Relaxed structures from a DFT study of gaseous CoI(CO)3; name: tricarbonyliodocobalt

They can include metastable forms and fragments. An ion may have rearranged or come apart. Learned potentials proposed many of the starting structures.

The neutral form of CoI(CO)3 (3 C, 1 Co, 1 I and 3 O atoms, triplet), relaxed in ωB97X-D3(BJ):
8
pbc="F F F"
Co 0.096 -0.475 -0.152
I 0.562 -2.771 -0.894
C -1.74 -0.038 0.199
O -2.834 0.155 0.39
C 0.599 0.937 -1.352
O 0.919 1.718 -2.1
C 0.937 0.099 1.475
O 1.461 0.375 2.434

The cation of CoI(CO)3 (3 C, 1 Co, 1 I and 3 O atoms, charge +1, doublet), relaxed in ωB97X-D3(BJ):
8
pbc="F F F"
Co 0.14 -0.081 -0.041
I 2.219 -1.255 -0.668
C -1.471 0.833 0.44
O -2.411 1.367 0.72
C 0.096 0.359 -1.88
O 0.074 0.617 -2.968
C 0.552 -0.728 1.689
O 0.801 -1.112 2.708

The anion of CoI(CO)3 (3 C, 1 Co, 1 I and 3 O atoms, charge -1, doublet), relaxed in ωB97X-D3(BJ):
8
pbc="F F F"
Co 0.038 -0.32 -0.195
I 1.003 -2.682 -0.557
C -1.724 -0.368 0.141
O -2.848 -0.315 0.377
C 0.704 0.851 -1.381
O 1.094 1.663 -2.096
C 0.661 0.381 1.361
O 1.073 0.79 2.349
